Relaxed structures from a DFT study of the etch step (*Si)2SiCl2 + F2(g) → (*Si)SiCl2F + *SiF (F2 breaking the Si-Si back bond; once the site has reacted with 1 Cl2) on Si(111), with one Cl on each top Si atom

They can include metastable forms and reference structures, such as a clean host or a free molecule. Learned potentials proposed many of the starting structures, and made any amorphous part.

A slab (Cl11F2H9Si54), relaxed in r2SCAN+rVV10 with the first 27 atoms held:
76
Lattice="11.531 0 0 -5.7655 9.9861 0 0 0 27.5" pbc="T T F"
H 1.921 1.11 6
H 5.765 1.11 6
H 9.609 1.11 6
H 0 4.439 6
H 3.843 4.439 6
H 7.687 4.439 6
H -1.922 7.767 6
H 1.921 7.767 6
H 5.765 7.767 6
Si 1.922 1.11 7.495
Si 5.765 1.11 7.495
Si 9.609 1.11 7.495
Si 0 4.438 7.495
Si 3.844 4.438 7.495
Si 7.687 4.438 7.495
Si -1.922 7.767 7.495
Si 1.922 7.767 7.495
Si 5.766 7.767 7.495
Si 0 0 8.28
Si 3.844 0 8.28
Si 7.687 0 8.28
Si -1.922 3.329 8.28
Si 1.922 3.329 8.28
Si 5.766 3.329 8.28
Si -3.844 6.657 8.28
Si 0 6.657 8.28
Si 3.844 6.657 8.28
Si -3.727 6.728 10.531
Si 3.846 0.044 10.649
Si 5.743 3.343 10.646
Si 9.589 3.3 10.632
Si 0.034 6.634 10.647
Si 3.842 6.629 10.647
Si 1.896 9.97 10.631
Si 5.73 9.981 10.632
Si 1.905 3.316 10.666
Si 5.928 5.642 11.233
Si 7.65 2.204 11.411
Si -1.912 5.531 11.358
Si 3.812 8.848 11.416
Si -3.847 8.899 11.358
Si -0.023 8.859 11.425
Si -0.024 2.203 11.458
Si 3.807 2.232 11.56
Si 1.908 5.506 11.555
Cl 4.318 4.726 13.265
Si 6.113 5.744 13.565
Si -2.05 5.528 13.682
Si -3.916 8.787 13.682
Si -0.134 2.137 13.83
Si 7.555 2.157 13.765
Si -0.062 8.834 13.783
Si 3.727 8.783 13.774
Si 3.626 2.097 14.02
Si 1.693 5.412 14.011
Si 7.667 4.359 14.549
Si -1.996 7.722 14.513
Si 5.703 7.79 14.546
Si 1.739 0.902 14.581
Si 9.461 1.019 14.554
Si 5.646 1.055 14.618
Si -0.287 4.375 14.571
Si 1.819 7.673 14.627
Si 3.057 3.992 15.411
Cl 4.655 4.94 16.29
Cl 1.757 0.519 16.601
Cl 9.493 1.05 16.616
Cl 7.688 4.369 16.599
Cl -0.649 4.568 16.587
Cl -1.977 7.735 16.569
Cl 5.749 7.821 16.596
Cl 5.786 1.029 16.669
Cl 1.876 7.765 16.685
Cl 2.14 3.517 17.207
F 4.098 2.711 18.688
F 5.194 2.272 19.507

A slab (Cl11F2H9Si54), relaxed in r2SCAN+rVV10 with the first 27 atoms held:
76
Lattice="11.531 0 0 -5.7655 9.9861 0 0 0 27.5" pbc="T T F"
H 1.921 1.11 6
H 5.765 1.11 6
H 9.609 1.11 6
H 0 4.439 6
H 3.843 4.439 6
H 7.687 4.439 6
H -1.922 7.767 6
H 1.921 7.767 6
H 5.765 7.767 6
Si 1.922 1.11 7.495
Si 5.765 1.11 7.495
Si 9.609 1.11 7.495
Si 0 4.438 7.495
Si 3.844 4.438 7.495
Si 7.687 4.438 7.495
Si -1.922 7.767 7.495
Si 1.922 7.767 7.495
Si 5.766 7.767 7.495
Si 0 0 8.28
Si 3.844 0 8.28
Si 7.687 0 8.28
Si -1.922 3.329 8.28
Si 1.922 3.329 8.28
Si 5.766 3.329 8.28
Si -3.844 6.657 8.28
Si 0 6.657 8.28
Si 3.844 6.657 8.28
Si -3.727 6.728 10.531
Si 3.846 0.045 10.649
Si 5.743 3.343 10.647
Si 9.589 3.299 10.632
Si 0.034 6.635 10.647
Si 3.841 6.629 10.646
Si 1.896 9.97 10.631
Si 5.73 9.981 10.632
Si 1.905 3.317 10.666
Si 5.928 5.642 11.233
Si 7.65 2.204 11.412
Si -1.911 5.53 11.357
Si 3.812 8.848 11.415
Si -3.847 8.899 11.356
Si -0.024 8.86 11.427
Si -0.023 2.202 11.457
Si 3.807 2.232 11.56
Si 1.907 5.507 11.556
Cl 4.315 4.73 13.263
Si 6.111 5.745 13.565
Si -2.05 5.526 13.68
Si -3.916 8.787 13.681
Si -0.132 2.136 13.829
Si 7.555 2.157 13.768
Si -0.062 8.835 13.786
Si 3.726 8.782 13.773
Si 3.627 2.098 14.019
Si 1.691 5.412 14.011
Si 7.667 4.36 14.548
Si -1.997 7.719 14.512
Si 5.702 7.791 14.544
Si 1.741 0.902 14.58
Si 9.463 1.019 14.553
Si 5.645 1.057 14.624
Si -0.288 4.374 14.571
Si 1.818 7.673 14.627
Si 3.058 3.993 15.41
Cl 4.653 4.947 16.287
Cl 1.763 0.514 16.599
Cl 9.5 1.046 16.614
Cl 7.688 4.376 16.597
Cl -0.647 4.56 16.587
Cl -1.982 7.721 16.567
Cl 5.748 7.824 16.594
Cl 5.775 1.037 16.676
Cl 1.873 7.77 16.685
Cl 2.147 3.51 17.207
F 4.118 2.801 18.745
F 5.203 2.439 19.609

A slab (Cl11F2H9Si54), relaxed in r2SCAN+rVV10 with the first 27 atoms held:
76
Lattice="11.531 0 0 -5.7655 9.9861 0 0 0 27.5" pbc="T T F"
H 1.921 1.11 6
H 5.765 1.11 6
H 9.609 1.11 6
H 0 4.439 6
H 3.843 4.439 6
H 7.687 4.439 6
H -1.922 7.767 6
H 1.921 7.767 6
H 5.765 7.767 6
Si 1.922 1.11 7.495
Si 5.765 1.11 7.495
Si 9.609 1.11 7.495
Si 0 4.438 7.495
Si 3.844 4.438 7.495
Si 7.687 4.438 7.495
Si -1.922 7.767 7.495
Si 1.922 7.767 7.495
Si 5.766 7.767 7.495
Si 0 0 8.28
Si 3.844 0 8.28
Si 7.687 0 8.28
Si -1.922 3.329 8.28
Si 1.922 3.329 8.28
Si 5.766 3.329 8.28
Si -3.844 6.657 8.28
Si 0 6.657 8.28
Si 3.844 6.657 8.28
Si -0.002 0.003 10.612
Si 7.695 0.024 10.625
Si -1.9 3.33 10.626
Si 5.758 3.286 10.63
Si 7.656 6.602 10.621
Si -1.936 9.921 10.567
Si 1.935 3.388 10.661
Si 3.81 6.645 10.668
Si 0.067 6.656 10.673
Si 3.82 2.129 11.301
Si -3.858 8.831 11.328
Si 0.032 2.218 11.397
Si 7.708 2.24 11.436
Si 5.713 5.493 11.442
Si -1.897 5.564 11.358
Si -0.002 8.908 11.379
Si 3.844 8.883 11.399
Si 1.958 5.574 11.702
Si 3.659 2.149 13.62
Si -3.865 8.845 13.643
Si 0.016 2.253 13.741
F 3.052 3.67 13.688
Si -1.798 5.658 13.676
Si 3.793 8.95 13.741
Si -0.132 9.173 13.698
Si 7.706 2.347 13.799
Si 5.975 5.648 13.79
Si 1.816 5.824 14.327
Si 1.85 0.99 14.508
Si 9.615 1.172 14.54
Si 5.671 1.417 14.538
Si 7.89 4.579 14.528
Si 5.745 7.849 14.467
Si -1.904 7.856 14.482
Si -0.053 4.443 14.581
Si 1.745 8.138 14.573
Cl 4.915 4.631 15.272
Cl 1.893 0.632 16.53
Cl -0.624 4.018 16.507
Cl -1.799 7.742 16.532
Cl 6.016 7.846 16.492
Cl 9.719 1.025 16.591
Cl 5.575 1.419 16.591
Cl 7.8 4.618 16.585
Cl 1.733 8.644 16.567
Si 2.477 5.477 16.697
Cl 2.628 3.486 17.092
F 1.098 5.974 17.317
Cl 3.803 6.309 17.999
